Relaxed structures: InOCl on MoO3

In the stack, the two sheets are strained by up to about 3% to share a cell.

The stack (Cl12In12Mo12O48), relaxed in r2SCAN+rVV10:
84
Lattice="8.7324 0 0 -4.028 9.8321 0 0 0 28.8572" pbc="T T F"
O 0.518 0.761 7.002
O 5.67 2.4 7.002
O 2.087 4.039 7.002
O -1.496 5.677 7.002
O 3.656 7.315 7.003
O 0.073 8.955 7.002
Mo 0.671 0.689 8.665
Mo 5.821 2.329 8.665
Mo 2.239 3.966 8.665
Mo -1.343 5.606 8.665
Mo 3.807 7.245 8.665
Mo 0.225 8.882 8.665
O 7.399 1.605 8.884
O 3.818 3.245 8.883
O 0.235 4.883 8.883
O 5.384 6.522 8.885
O 1.804 8.161 8.883
O -1.779 9.799 8.883
O 4.742 0.828 9.226
O 1.161 2.467 9.224
O 6.311 4.107 9.226
O 2.728 5.745 9.227
O -0.852 7.383 9.224
O 4.297 9.023 9.226
O 0.408 0.81 11.061
O 5.558 2.45 11.057
O 1.977 4.087 11.058
O -1.606 5.727 11.061
O 3.544 7.366 11.06
O -0.038 9.002 11.06
O 6.483 0.033 11.398
O 2.899 1.672 11.396
O -0.68 3.311 11.4
O 4.469 4.95 11.398
O 0.886 6.587 11.401
O -2.694 8.227 11.402
Mo 4.477 0.951 11.611
Mo 0.897 2.589 11.619
Mo 6.047 4.227 11.617
Mo 2.465 5.865 11.615
Mo -1.116 7.504 11.623
Mo 4.033 9.144 11.62
O 4.634 0.887 13.273
O 1.053 2.52 13.281
O 6.196 4.146 13.28
O 2.623 5.785 13.277
O -0.966 7.433 13.286
O 4.182 9.073 13.284
Cl 4.676 0.164 16.25
Cl -0.366 1.806 16.234
Cl 3.333 3.446 16.229
Cl -1.7 5.09 16.24
Cl 1.988 6.729 16.241
Cl -3.046 8.362 16.234
In 0.31 0.17 18.036
In 4.005 1.809 18.039
In -1.033 3.448 18.037
In 2.663 5.087 18.036
In -2.374 6.725 18.038
In 1.319 8.364 18.041
O 2.157 0.988 18.679
O 5.852 2.629 18.68
O 0.816 4.267 18.678
O 4.51 5.904 18.679
O -0.528 7.544 18.683
O 3.168 9.183 18.68
O 4.676 0.172 19.425
O -0.361 1.81 19.421
O 3.334 3.445 19.42
O -1.704 5.087 19.422
O 1.992 6.724 19.423
O -3.047 8.362 19.421
In 6.525 0.99 20.064
In 1.486 2.629 20.063
In 5.182 4.267 20.063
In 0.144 5.906 20.064
In 3.839 7.545 20.063
In -1.199 9.182 20.063
Cl 2.156 0.988 21.862
Cl 5.852 2.628 21.863
Cl 0.813 4.265 21.863
Cl 4.508 5.904 21.863
Cl -0.528 7.544 21.864
Cl 3.165 9.181 21.864
